Relaxed crystal structures

AgSbS2 (C2/c), relaxed in r2SCAN:
{"group": "C2/c", "cell": {"a": 12.808, "b": 4.61, "c": 13.285, "beta": 98.43}, "sites": [["Ag", "4e", 0, 0.009, 0.25], ["Ag", "4b", 0, 0.5, 0], ["Sb", "8f", 0.2555, 0.976, 0.6279], ["S", "8f", 0.144, 0.349, 0.6992], ["S", "8f", 0.1084, 0.19, 0.4143]]}

LiSbS2 (C2/c), relaxed in r2SCAN:
{"group": "C2/c", "cell": {"a": 12.592, "b": 4.597, "c": 12.979, "beta": 103.95}, "sites": [["Li", "4e", 0, 0.9826, 0.25], ["Li", "4b", 0, 0.5, 0], ["Sb", "8f", 0.2501, 0.9804, 0.6225], ["S", "8f", 0.1346, 0.3371, 0.6912], ["S", "8f", 0.1092, 0.2012, 0.4122]]}

RbSbS2 (C2/c), relaxed in r2SCAN:
{"group": "C2/c", "cell": {"a": 9.072, "b": 9.825, "c": 6.898, "beta": 120.6}, "sites": [["Rb", "4e", 0, 0.6485, 0.25], ["Sb", "4e", 0, 0.0843, 0.25], ["S", "8f", 0.1967, 0.9321, 0.2148]]}

CuSbS2 (Pnma), relaxed in r2SCAN:
{"group": "Pnma", "cell": {"a": 6.083, "b": 3.791, "c": 14.562}, "sites": [["Cu", "4c", 0.7468, 0.75, 0.1737], ["Sb", "4c", 0.23, 0.25, 0.0662], ["S", "4c", 0.6228, 0.25, 0.0998], ["S", "4c", 0.1219, 0.75, 0.1781]]}

LiSbS2 (Pnma), relaxed in r2SCAN:
{"group": "Pnma", "cell": {"a": 6.033, "b": 3.885, "c": 15.309}, "sites": [["Li", "4c", 0.7388, 0.75, 0.1753], ["Sb", "4c", 0.2381, 0.25, 0.0619], ["S", "4c", 0.6335, 0.25, 0.0874], ["S", "4c", 0.1515, 0.75, 0.1676]]}

LiSbS2 (C2/m), no spin, relaxed in r2SCAN:
{"group": "C2/m", "cell": {"a": 15.644, "b": 3.894, "c": 5.935, "beta": 95}, "sites": [["Li", "4i", 0.9239, 0, 0.7622], ["Sb", "4i", 0.3119, 0, 0.2497], ["S", "4i", 0.3349, 0, 0.6579], ["S", "4i", 0.9163, 0, 0.1957]]}

LiSbS2 (C2/m), relaxed in r2SCAN:
{"group": "C2/m", "cell": {"a": 15.644, "b": 3.894, "c": 5.935, "beta": 95}, "sites": [["Li", "4i", 0.9238, 0, 0.7622], ["Sb", "4i", 0.3119, 0, 0.2498], ["S", "4i", 0.3348, 0, 0.6579], ["S", "4i", 0.9163, 0, 0.1957]]}
